Relaxed structures from a DFT study of gaseous CoCp(C2H4); name: (cyclopentadienyl)(ethylene)cobalt

They can include metastable forms and fragments. An ion may have rearranged or come apart. Learned potentials proposed many of the starting structures.

The neutral form of CoCp(C2H4) (7 C, 1 Co and 9 H atoms, triplet), relaxed in ωB97X-D3(BJ):
17
pbc="F F F"
Co 0.06 0.008 0.637
C 1.161 -1.341 -0.71
C 0.141 -0.776 -1.524
C 0.332 0.632 -1.56
C 1.472 0.945 -0.768
C 1.998 -0.278 -0.245
H 1.3 -2.403 -0.504
H -0.659 -1.327 -2.02
H -0.295 1.351 -2.088
H 1.891 1.94 -0.615
H 2.906 -0.387 0.349
C -1.516 0.952 1.429
C -1.706 -0.438 1.463
H -2.025 1.575 0.687
H -1.176 1.479 2.33
H -1.516 -0.993 2.392
H -2.368 -0.938 0.748

The cation of CoCp(C2H4) (7 C, 1 Co and 9 H atoms, charge +1, quartet), relaxed in ωB97X-D3(BJ):
17
pbc="F F F"
Co -0.215 -0.461 0.291
C 1.276 -1.385 -0.886
C 0.373 -0.714 -1.77
C 0.454 0.683 -1.502
C 1.401 0.881 -0.458
C 1.91 -0.393 -0.073
H 1.474 -2.458 -0.862
H -0.254 -1.187 -2.527
H -0.115 1.465 -2.007
H 1.685 1.84 -0.024
H 2.663 -0.578 0.694
C -1.636 1.002 1.269
C -1.845 -0.268 1.718
H -2.207 1.412 0.428
H -0.974 1.695 1.801
H -1.376 -0.625 2.644
H -2.615 -0.909 1.266

The anion of CoCp(C2H4) (7 C, 1 Co and 9 H atoms, charge -1, doublet), relaxed in ωB97X-D3(BJ):
17
pbc="F F F"
Co -0.206 0.07 0.245
C 0.93 0.994 -1.306
C 1.818 0.519 -0.293
C 1.648 -0.895 -0.183
C 0.674 -1.299 -1.151
C 0.231 -0.134 -1.843
H 0.819 2.03 -1.63
H 2.494 1.132 0.306
H 2.182 -1.555 0.503
H 0.321 -2.318 -1.319
H -0.518 -0.105 -2.637
C -1.341 -0.34 1.789
C -1.826 0.82 1.053
H -0.873 -0.185 2.775
H -1.9 -1.287 1.733
H -2.745 0.732 0.454
H -1.71 1.82 1.503
